Relaxed surfaces of LaH2S2Cl (P21/m)

Miller indices refer to the conventional cell with roughly a = 7.8 Å, b = 4.5 Å, c = 7.8 Å, beta = 119.0°. A slab's termination, or an adsorbate's site, needn't be the most stable one. Unless it was free, the lattice is the bulk crystal's, which may come from another functional.

A (100) slab (4 Cl, 8 H, 4 La and 8 S atoms), relaxed in r2SCAN+rVV10:
24
Lattice="4.4344 0 0 0 7.7043 0 0 0 28.0001" pbc="T T F"
S 1.109 1.217 7.828
H 1.109 7.578 7.814
H 3.326 6.05 8.748
Cl 1.109 4.041 9.254
La 3.326 1.991 9.595
S 3.326 6.726 9.907
S 1.109 1.044 11.405
La 1.109 5.742 11.711
Cl 3.326 3.746 11.949
H 1.109 1.702 12.577
H 3.326 0.45 13.327
S 3.326 6.817 13.437
S 1.109 4.593 14.563
H 1.109 3.255 14.673
H 3.326 2.004 15.423
Cl 1.109 7.663 16.051
La 3.326 5.667 16.289
S 3.326 2.661 16.595
S 1.109 4.684 18.093
La 1.109 1.714 18.405
Cl 3.326 7.369 18.746
H 1.109 5.36 19.252
S 3.326 2.488 20.172
H 3.326 3.831 20.186

A (001) slab (4 Cl, 8 H, 4 La and 8 S atoms), relaxed in r2SCAN+rVV10:
24
Lattice="4.4344 0 0 0 7.7038 0 0 0 28.0526" pbc="T T F"
H 3.326 1.696 7.662
S 3.326 3.032 7.822
H 3.326 6.335 8.118
S 3.326 5.818 9.358
La 1.109 3.723 9.62
Cl 1.109 0.837 9.878
Cl 3.326 3.004 11.509
La 3.326 0.055 11.739
S 1.109 5.74 11.876
H 1.109 5.207 13.108
S 1.109 1.123 13.5
H 1.109 2.466 13.465
H 3.326 5.238 14.588
S 3.326 6.581 14.553
H 3.326 2.496 14.945
S 3.326 1.964 16.177
La 1.109 7.649 16.314
Cl 1.109 4.7 16.543
Cl 3.326 6.867 18.175
La 3.326 3.981 18.433
S 1.109 1.886 18.694
H 1.109 1.368 19.934
S 1.109 4.672 20.231
H 1.109 6.008 20.391

A (10-1) slab (4 Cl, 8 H, 4 La and 8 S atoms), relaxed in r2SCAN+rVV10:
24
Lattice="4.4344 0 0 0 7.8492 0 0 0 27.8003" pbc="T T F"
Cl 3.326 4.975 7.842
H 3.326 0.777 8.089
H 1.109 2.234 8.805
S 3.326 0.183 9.296
La 1.109 5.894 9.486
S 1.109 2.945 9.941
S 3.326 5.048 11.331
La 3.326 2.019 11.731
S 1.109 7.821 11.793
H 3.326 5.804 12.44
H 1.109 7.213 12.99
Cl 1.109 3.188 13.376
Cl 3.326 0.737 14.424
H 3.326 4.561 14.81
H 1.109 5.97 15.36
S 3.326 3.953 16.008
La 1.109 1.906 16.069
S 1.109 6.727 16.47
S 3.326 0.981 17.859
La 3.326 5.88 18.314
S 1.109 3.742 18.505
H 3.326 1.691 18.995
H 1.109 3.148 19.711
Cl 1.109 6.799 19.958

A (101) slab (6 Cl, 12 H, 6 La and 12 S atoms), relaxed in r2SCAN+rVV10:
36
Lattice="4.4344 0 0 0 13.2589 0 0 0 28.8402" pbc="T T F"
H 3.326 4.665 7.748
S 3.326 5.72 8.585
Cl 1.109 2.748 9.236
S 1.109 12.829 9.493
H 1.109 11.705 10.228
La 1.109 5.399 10.47
H 3.326 8.388 10.457
La 3.326 1.157 10.602
S 3.326 7.35 11.312
Cl 3.326 3.846 11.762
H 3.326 10.836 11.76
S 3.326 12.019 12.394
S 1.109 1.251 12.647
Cl 1.109 9.41 13.199
H 1.109 2.415 13.32
S 1.109 6.01 13.45
H 1.109 4.92 14.232
La 3.326 7.81 14.379
La 1.109 12.079 14.461
H 3.326 1.71 14.608
S 3.326 0.619 15.39
H 3.326 4.215 15.52
Cl 3.326 10.478 15.641
S 3.326 5.378 16.193
S 1.109 7.869 16.446
Cl 1.109 2.783 17.078
H 1.109 9.053 17.081
S 1.109 12.538 17.528
La 1.109 5.473 18.239
La 3.326 1.231 18.37
H 1.109 11.5 18.383
H 3.326 8.184 18.612
S 3.326 7.06 19.347
Cl 3.326 3.882 19.604
S 1.109 0.91 20.256
H 1.109 1.964 21.092

A (20-1) slab (6 Cl, 12 H, 6 La and 12 S atoms), relaxed in r2SCAN+rVV10:
36
Lattice="4.4344 0 0 0 13.5123 0 0 0 28.4112" pbc="T T F"
H 1.109 1.32 7.781
H 3.326 12.897 7.824
S 1.109 2.482 8.455
S 3.326 12.992 9.164
Cl 3.326 9.614 9.434
La 3.326 2.241 10.37
La 1.109 11.214 10.409
Cl 1.109 4.188 11.125
S 1.109 0.519 11.468
H 1.109 7.684 11.615
H 3.326 6.167 11.724
S 1.109 8.859 12.263
S 3.326 11.377 12.433
H 1.109 0.567 12.811
H 3.326 12.585 13.021
S 3.326 6.169 13.067
Cl 3.326 2.576 13.297
La 1.109 4.417 14.117
La 3.326 8.928 14.295
Cl 1.109 10.769 15.114
S 1.109 7.177 15.345
H 1.109 0.761 15.391
H 3.326 12.779 15.6
S 1.109 1.968 15.978
S 3.326 4.486 16.148
H 1.109 7.179 16.687
H 3.326 5.661 16.796
S 3.326 12.826 16.943
Cl 3.326 9.157 17.286
La 3.326 2.132 18.002
La 1.109 11.105 18.041
Cl 1.109 3.731 18.978
S 1.109 0.354 19.247
S 3.326 10.864 19.956
H 1.109 0.449 20.588
H 3.326 12.025 20.63

A (10-2) slab (6 Cl, 12 H, 6 La and 12 S atoms), relaxed in r2SCAN+rVV10:
36
Lattice="4.4344 0 0 0 13.5116 0 0 0 28.2061" pbc="T T F"
H 1.109 2.624 7.783
Cl 3.326 5.638 8.261
S 1.109 2.779 9.117
S 1.109 13.099 9.268
H 1.109 11.896 9.872
La 1.109 5.632 10.119
H 3.326 8.699 10.241
La 3.326 1.126 10.441
S 3.326 7.601 11.019
S 3.326 4.01 11.341
H 1.109 9.618 11.648
Cl 3.326 12.282 12.129
Cl 1.109 1.455 12.442
H 3.326 4.157 12.676
S 1.109 9.7 12.986
S 1.109 6.194 13.089
H 1.109 5.069 13.824
La 3.326 8 14.057
La 1.109 12.518 14.149
H 3.326 1.937 14.382
S 3.326 0.813 15.117
S 3.326 10.818 15.22
H 1.109 2.85 15.53
Cl 3.326 5.551 15.764
Cl 1.109 8.236 16.077
H 3.326 10.9 16.558
S 1.109 2.996 16.865
S 1.109 12.917 17.187
La 1.109 5.88 17.765
H 1.109 11.819 17.965
La 3.326 1.375 18.087
H 3.326 8.622 18.334
S 3.326 7.419 18.938
S 3.326 4.227 19.089
Cl 1.109 1.369 19.945
H 3.326 4.383 20.423

A (100) slab (6 Cl, 12 H, 6 La and 12 S atoms), relaxed in r2SCAN+rVV10 with the first 16 atoms held:
36
Lattice="4.4344 0 0 0 7.7043 0 0 0 34.7543" pbc="T T F"
H 3.326 0.448 13.291
S 3.326 6.819 13.426
S 1.109 4.59 14.574
H 1.109 3.257 14.71
H 3.326 1.975 15.524
Cl 1.109 -0.001 16.052
La 3.326 5.697 16.278
S 3.326 2.688 16.662
S 1.109 4.723 18.092
La 1.109 1.714 18.477
Cl 3.326 7.411 18.702
H 1.109 5.435 19.23
H 3.326 4.154 20.045
S 3.326 2.82 20.18
S 1.109 0.592 21.328
H 1.109 6.962 21.464
S 1.109 1.21 7.822
H 1.109 7.571 7.808
H 3.326 6.042 8.744
Cl 1.109 4.033 9.254
La 3.326 1.982 9.592
S 3.326 6.716 9.905
S 1.109 1.036 11.399
La 1.109 5.732 11.71
Cl 3.326 3.736 11.952
H 1.109 1.693 12.571
H 3.326 5.718 22.183
Cl 1.109 3.675 22.803
La 3.326 1.679 23.044
S 3.326 6.375 23.356
S 1.109 0.695 24.849
La 1.109 5.428 25.163
Cl 3.326 3.377 25.501
H 1.109 1.369 26.01
S 3.326 6.201 26.932
H 3.326 7.544 26.947
